Relaxed surfaces of SnPt3 (Pm-3m)

Miller indices refer to the conventional cell with roughly a = 4.0 Å. A slab's termination, or an adsorbate's site, needn't be the most stable one. Unless it was free, the lattice is the bulk crystal's, which may come from another functional.

A (111) slab (21 Pt and 7 Sn atoms), relaxed in r2SCAN:
28
Lattice="5.6926 0 0 2.8463 4.9299 0 0 0 28.224" pbc="T T F"
Sn 0 0 6.959
Pt 4.276 2.469 7.192
Pt 7.109 2.469 7.192
Pt 5.693 4.923 7.192
Sn 5.693 3.287 9.403
Pt 1.415 0.817 9.492
Pt 4.278 0.817 9.492
Pt 2.846 3.297 9.492
Sn 2.846 1.643 11.766
Pt 5.693 1.649 11.799
Pt 4.274 4.106 11.799
Pt 7.111 4.106 11.799
Sn 0 0 14.112
Pt 2.846 0 14.112
Pt 1.423 2.465 14.112
Pt 4.269 2.465 14.112
Pt 1.428 0.824 16.425
Pt 4.265 0.824 16.425
Pt 2.846 3.281 16.425
Sn 5.693 3.287 16.458
Pt 5.693 1.633 18.732
Pt 4.261 4.113 18.732
Pt 7.124 4.113 18.732
Sn 2.846 1.643 18.821
Pt 2.846 0.007 21.032
Pt 1.429 2.461 21.032
Pt 4.263 2.461 21.032
Sn 0 0 21.265

A (221) slab (48 Pt and 16 Sn atoms), relaxed in r2SCAN:
64
Lattice="5.6926 0 0 0 17.0778 0 0 0 25.0141" pbc="T T F"
Pt 1.369 0.963 7.454
Pt 4.324 0.963 7.454
Sn 2.846 15.777 7.626
Pt 0 15.747 7.666
Sn 0 7.427 7.807
Pt 2.846 7.467 7.927
Pt 1.419 5.184 8.482
Pt 4.274 5.184 8.482
Pt 1.419 13.633 8.547
Pt 4.274 13.633 8.547
Sn 2.846 2.898 8.725
Pt 0 2.826 8.992
Sn 0 11.359 9.021
Pt 2.846 11.361 9.256
Pt 1.397 9.044 9.663
Pt 4.296 9.044 9.663
Pt 1.451 0.626 10.076
Pt 4.241 0.626 10.076
Sn 2.846 6.656 10.447
Sn 0 15.309 10.361
Pt 2.846 15.279 10.433
Pt 0 6.63 10.542
Pt 1.431 4.134 11.077
Pt 4.262 4.134 11.077
Pt 1.413 12.95 11.241
Pt 4.28 12.95 11.241
Pt 0 10.509 11.659
Sn 2.846 10.459 11.77
Sn 0 1.97 11.936
Pt 2.846 1.901 12.092
Pt 1.412 8.176 12.438
Pt 4.281 8.176 12.438
Pt 1.412 16.492 12.576
Pt 4.281 16.492 12.576
Pt 2.846 5.689 12.922
Sn 0 5.62 13.078
Sn 2.846 14.209 13.244
Pt 0 14.159 13.355
Pt 1.413 11.718 13.774
Pt 4.28 11.718 13.774
Pt 1.431 3.456 13.937
Pt 4.262 3.456 13.937
Pt 0 0.96 14.472
Sn 2.846 0.934 14.567
Pt 2.846 9.389 14.581
Sn 0 9.359 14.653
Pt 1.451 6.964 14.938
Pt 4.241 6.964 14.938
Pt 1.397 15.624 15.351
Pt 4.296 15.624 15.351
Pt 2.846 13.307 15.758
Pt 0 4.764 16.022
Sn 0 13.309 15.993
Sn 2.846 4.692 16.289
Pt 1.419 2.407 16.532
Pt 4.274 2.407 16.532
Pt 1.419 11.035 16.467
Pt 4.274 11.035 16.467
Pt 2.846 0.123 17.087
Sn 0 0.163 17.207
Pt 0 8.921 17.348
Sn 2.846 8.891 17.388
Pt 1.369 6.627 17.56
Pt 4.324 6.627 17.56

A (110) slab (30 Pt and 10 Sn atoms), relaxed in r2SCAN:
40
Lattice="5.6926 0 0 0 8.0506 0 0 0 28.5115" pbc="T T F"
Sn 0 0 7.241
Pt 2.846 0 7.331
Pt 1.41 1.937 8.62
Pt 4.283 1.937 8.62
Pt 1.41 6.114 8.62
Pt 4.283 6.114 8.62
Sn 2.846 4.025 9.54
Pt 0 4.025 9.832
Sn 2.846 0 10.064
Pt 0 0 10.188
Pt 1.433 2.092 11.432
Pt 4.259 2.092 11.432
Pt 1.433 5.959 11.432
Pt 4.259 5.959 11.432
Pt 2.846 0 12.844
Sn 0 4.025 12.783
Pt 2.846 4.025 12.836
Sn 0 0 12.879
Pt 1.423 2.013 14.256
Pt 4.269 2.013 14.256
Pt 1.423 6.038 14.256
Pt 4.269 6.038 14.256
Sn 2.846 4.025 15.632
Pt 0 0 15.675
Sn 2.846 0 15.728
Pt 0 4.025 15.667
Pt 1.413 1.934 17.079
Pt 4.28 1.934 17.079
Pt 1.413 6.117 17.079
Pt 4.28 6.117 17.079
Pt 2.846 4.025 18.324
Sn 0 4.025 18.448
Pt 2.846 0 18.679
Sn 0 0 18.972
Pt 1.437 2.089 19.891
Pt 4.256 2.089 19.891
Pt 1.437 5.962 19.891
Pt 4.256 5.962 19.891
Pt 0 4.025 21.181
Sn 2.846 4.025 21.271

A (211) slab (42 Pt and 14 Sn atoms), relaxed in r2SCAN:
56
Lattice="5.6926 0 0 0 13.944 0 0 0 25.7832" pbc="T T F"
Pt 1.428 0.288 7.529
Pt 4.264 0.288 7.529
Sn 0 2.588 7.792
Sn 0 9.519 7.958
Pt 2.846 2.543 8.085
Pt 2.846 9.498 8.187
Pt 1.388 4.776 8.728
Pt 4.304 4.776 8.728
Pt 1.406 11.754 8.788
Pt 4.287 11.754 8.788
Sn 2.846 6.996 9.216
Pt 0 7.143 9.401
Sn 2.846 0.013 9.781
Pt 0 13.927 9.838
Pt 1.41 2.327 10.484
Pt 4.283 2.327 10.484
Pt 1.405 9.363 10.459
Pt 4.288 9.363 10.459
Sn 0 4.704 11.092
Pt 2.846 4.656 11.16
Sn 0 11.621 11.31
Pt 2.846 11.624 11.38
Pt 1.436 6.988 11.894
Pt 4.257 6.988 11.894
Pt 1.418 13.907 12.232
Pt 4.275 13.907 12.232
Pt 0 2.324 12.892
Sn 2.846 2.324 12.892
Pt 0 9.296 12.892
Sn 2.846 9.296 12.892
Pt 1.418 4.685 13.551
Pt 4.275 4.685 13.551
Pt 1.436 11.604 13.889
Pt 4.257 11.604 13.889
Pt 2.846 6.968 14.403
Sn 0 6.971 14.473
Pt 2.846 13.936 14.623
Sn 0 13.888 14.691
Pt 1.41 2.321 15.299
Pt 4.283 2.321 15.299
Pt 1.405 9.229 15.324
Pt 4.288 9.229 15.324
Pt 0 4.665 15.945
Sn 2.846 4.635 16.002
Pt 0 11.449 16.382
Sn 2.846 11.596 16.567
Pt 1.406 6.838 16.995
Pt 4.287 6.838 16.995
Pt 1.388 13.816 17.055
Pt 4.304 13.816 17.055
Pt 2.846 9.094 17.596
Pt 2.846 2.105 17.699
Sn 0 9.073 17.826
Sn 0 2.06 17.991
Pt 1.428 4.36 18.254
Pt 4.264 4.36 18.254
